Relaxed structures: Im-3m Nb(110) on Pnma GdScO3(001)

6 cells of Nb(110) on 1 of GdScO3(001), with [1-1-1] along [100]; the film is strained by +0.6% and −2.0% in the plane and +1.1% along its normal. The learned potential PET-MAD placed the film on the substrate, for up to three pairs of terminations. DFT then relaxed up to 6 Å on each side of the interface, with the rest of the substrate held and the rest of the film rigid, and the same atoms of each slab alone.

The interface (Gd14Nb30O42Sc14), relaxed in r2SCAN+rVV10:
100
Lattice="5.7402 0 0 0 7.9097 0 0 0 43.2" pbc="T T F"
O 2.095 0.186 7.079
O 2.091 3.765 7.074
O 0.332 5.931 7.334
Gd 3.09 1.98 7.805
Sc 0.225 3.996 7.85
Gd 2.606 5.934 7.854
Sc 0.225 7.867 7.856
O 5.368 1.976 8.125
O 4.079 4.5 8.918
O 4.083 7.359 8.92
O 1.089 4.39 9.607
O 1.095 7.461 9.605
O 2.531 1.977 9.875
Gd 5.375 5.927 10.387
Sc 2.909 3.97 10.548
Sc 2.911 7.892 10.549
Gd 0.374 1.979 10.662
O 3.208 5.932 11.253
O 4.622 0.579 11.592
O 4.623 3.38 11.591
O 1.757 0.512 12.206
O 1.757 3.443 12.206
O 0.299 5.932 12.567
Gd 3.228 1.977 13.147
Sc 0 0 13.247
Sc 0 3.955 13.247
Gd 2.512 5.932 13.346
O 5.441 1.977 13.927
O 3.983 4.467 14.288
O 3.983 7.398 14.288
O 1.113 4.467 14.932
O 1.113 7.398 14.932
O 2.571 1.977 15.293
Gd 5.382 5.932 15.873
Sc 2.87 0 15.973
Sc 2.87 3.955 15.973
Gd 0.358 1.977 16.072
O 3.169 5.932 16.653
O 4.627 0.512 17.014
O 4.627 3.443 17.014
O 1.757 0.512 17.657
O 1.757 3.443 17.657
O 0.299 5.932 18.018
Gd 3.228 1.977 18.599
Sc 0 0 18.698
Sc 0 3.955 18.698
Gd 2.512 5.932 18.798
O 5.441 1.977 19.378
O 3.983 4.467 19.739
O 3.983 7.398 19.739
O 1.113 4.467 20.36
O 1.11 7.397 20.372
O 2.568 1.981 20.746
Gd 5.375 5.919 21.292
Sc 2.85 0.012 21.412
Sc 2.851 3.959 21.417
Gd 0.333 1.999 21.549
O 3.165 5.945 22.027
O 4.587 3.442 22.507
O 4.569 0.556 22.551
O 1.674 0.531 23.079
O 1.655 3.444 23.051
O 0.288 5.951 23.445
Gd 3.174 2.019 23.965
Sc 5.697 4.035 24.227
Gd 2.559 5.954 24.206
Sc 5.729 7.848 24.16
O 3.863 4.404 25.065
O 5.226 2.085 25.216
O 3.939 7.508 25.3
Nb 2.495 0.343 26.85
Nb 3.545 3.074 26.823
Nb 4.41 5.737 26.82
Nb 5.356 0.463 26.884
Nb 0.762 2.963 26.912
Nb 1.383 5.625 27.069
Nb 1.59 1.725 29.214
Nb 4.451 1.712 29.204
Nb 2.541 4.342 29.222
Nb 5.399 4.34 29.222
Nb 0.606 7.004 29.235
Nb 3.5 6.998 29.203
Nb 2.535 0.404 31.519
Nb 5.405 0.404 31.519
Nb 0.621 3.04 31.519
Nb 3.491 3.04 31.519
Nb 1.578 5.677 31.519
Nb 4.448 5.677 31.519
Nb 1.579 1.724 33.882
Nb 4.449 1.724 33.882
Nb 2.535 4.36 33.882
Nb 5.405 4.36 33.882
Nb 0.622 6.997 33.882
Nb 3.492 6.997 33.882
Nb 2.535 0.405 36.128
Nb 5.405 0.405 36.128
Nb 0.621 3.042 36.128
Nb 3.491 3.042 36.128
Nb 1.578 5.678 36.128
Nb 4.448 5.678 36.128

The strained slab of Im-3m Nb(110) alone (Nb30), relaxed in r2SCAN+rVV10:
30
Lattice="5.7402 0 0 0 7.9097 0 0 0 22.4" pbc="T T F"
Nb 2.527 0.526 6.627
Nb 5.396 0.526 6.626
Nb 0.613 3.163 6.627
Nb 3.484 3.162 6.627
Nb 1.569 5.8 6.627
Nb 4.442 5.799 6.627
Nb 1.57 1.842 8.869
Nb 4.44 1.842 8.869
Nb 2.527 4.478 8.869
Nb 5.397 4.478 8.87
Nb 0.614 7.115 8.869
Nb 3.484 7.115 8.869
Nb 2.528 0.522 11.198
Nb 5.398 0.522 11.198
Nb 0.615 3.159 11.198
Nb 3.485 3.159 11.198
Nb 1.571 5.795 11.198
Nb 4.441 5.795 11.198
Nb 1.572 1.842 13.562
Nb 4.442 1.842 13.562
Nb 2.528 4.479 13.562
Nb 5.398 4.479 13.562
Nb 0.615 7.116 13.562
Nb 3.485 7.116 13.562
Nb 2.528 0.524 15.808
Nb 5.398 0.524 15.808
Nb 0.615 3.16 15.808
Nb 3.485 3.16 15.808
Nb 1.571 5.797 15.808
Nb 4.441 5.797 15.808
